Relaxed structures: ZnSe/Zn0.875Mg0.125S0.25Se0.75 on GaAs(001)

Each layer is strained to the substrate's lattice, and an alloy is one quasirandom cell.

Bulk Zn0.875Mg0.125S0.25Se0.75, strained in its (001) plane (2 Mg, 4 S, 12 Se and 14 Zn atoms), relaxed in r2SCAN+rVV10:
32
Lattice="7.9917 0 0 0 7.9917 0 0 0 11.1291" pbc="T T T"
Zn 0.022 3.93 0.658
Zn 3.98 4.005 0.694
Zn 0.022 0.035 0.772
Zn 3.988 7.985 0.806
S 1.994 0.006 2.077
S 6.009 0.012 2.058
Se 1.984 3.999 2.078
Se 6.012 3.988 2.061
Zn 1.993 1.945 3.406
Zn 6.01 1.933 3.42
Zn 1.984 6.06 3.392
Zn 6.017 6.067 3.395
Se 0.015 1.97 4.848
Se 3.992 2.018 4.8
Se 0.017 6.028 4.828
Se 3.988 5.983 4.777
Zn 0.019 4.012 6.213
Zn 3.977 4.009 6.214
Zn 0.064 7.98 6.296
Mg 3.889 7.99 6.322
Se 5.999 4.034 7.608
S 1.909 0.013 7.739
Se 1.99 3.983 7.672
Se 6.042 7.953 7.656
Zn 1.973 6.043 9.032
Zn 1.922 1.945 9.092
Mg 6.08 1.999 9.129
Zn 6.012 5.987 9.07
Se 3.984 6.025 10.449
S 0.073 1.959 10.532
Se 3.934 1.966 10.49
Se 0.007 6.004 10.483

A superlattice of the two layers (2 Mg, 6 S, 42 Se and 46 Zn atoms), relaxed in r2SCAN:
96
Lattice="7.9917 0 0 0 7.9917 0 0 0 33.6273" pbc="T T T"
Zn 4.001 3.992 0.668
Zn 7.988 3.987 0.679
Zn 4.001 7.98 0.72
Zn 7.988 7.988 0.719
Se 2.002 3.993 2.087
Se 5.992 3.993 2.095
Se 2 7.986 2.122
Se 5.994 7.987 2.13
Zn 2.001 2.002 3.52
Zn 5.993 2.002 3.526
Zn 2 5.982 3.522
Zn 5.994 5.982 3.527
Se 0.002 1.999 4.933
Se 3.995 1.999 4.937
Se 0.002 5.987 4.935
Se 3.995 5.987 4.938
Zn 0.001 7.989 6.346
Zn 3.996 7.989 6.349
Zn 0.001 3.992 6.351
Zn 3.996 3.993 6.354
Se 1.997 3.993 7.764
Se 5.995 3.993 7.764
Se 1.997 7.99 7.764
Se 5.995 7.99 7.763
Zn 1.997 1.997 9.18
Zn 5.995 1.997 9.18
Zn 1.997 5.99 9.179
Zn 5.995 5.99 9.179
Se 0 2.002 10.594
Se 3.996 2.002 10.592
Se 0 5.988 10.593
Se 3.996 5.987 10.589
Zn 0.002 3.995 12.019
Zn 3.996 3.996 12.015
Zn 0.002 7.991 11.999
Zn 3.995 7.99 11.995
Se 2.001 4 13.439
Se 5.993 4 13.436
Se 2.001 7.991 13.407
Se 5.992 7.991 13.403
Zn 2.013 1.984 14.835
Zn 5.983 1.983 14.829
Zn 1.998 6.011 14.847
Zn 5.997 6.012 14.842
Se 7.991 1.969 16.233
Se 4.001 1.975 16.258
Se 0 6.032 16.252
Se 4.001 6.033 16.257
Zn 4.005 4.007 17.617
Zn 7.99 3.989 17.59
Zn 0.008 0.014 17.712
Zn 4.001 0.008 17.729
S 2 0.018 18.994
S 6.003 0.012 19.006
Se 1.989 4.007 18.986
Se 6.01 4.006 19.018
Zn 1.991 1.958 20.335
Zn 1.992 6.067 20.321
Zn 6.01 1.94 20.359
Zn 6.011 6.075 20.351
Se 3.987 2.019 21.739
Se 3.982 5.994 21.729
Se 0.017 1.972 21.786
Se 0.026 6.038 21.766
Zn 0.018 4.018 23.148
Zn 3.974 4.011 23.152
Zn 0.071 7.987 23.246
Mg 3.902 0.007 23.275
Se 1.987 3.983 24.617
Se 5.998 4.034 24.551
Se 6.049 7.964 24.612
S 1.918 0.014 24.688
Zn 1.918 1.946 26.046
Zn 1.969 6.042 25.986
Zn 6.009 5.988 26.015
Mg 6.077 2.009 26.09
Se 3.929 1.966 27.445
Se 0.005 5.997 27.438
Se 3.981 6.021 27.399
S 0.07 1.961 27.489
Zn 0.027 3.926 28.757
Zn 3.97 4.004 28.78
Zn 0.021 0.03 28.854
Zn 3.982 7.98 28.888
S 6.005 0.001 30.135
Se 6 3.982 30.142
Se 1.991 3.995 30.194
S 1.991 7.986 30.168
Zn 2.004 1.924 31.51
Zn 5.996 1.922 31.491
Zn 1.987 6.065 31.513
Zn 6.007 6.059 31.48
Se 4.005 1.964 32.914
Se 7.989 1.972 32.911
Se 4.007 6.014 32.899
Se 7.982 6.009 32.919
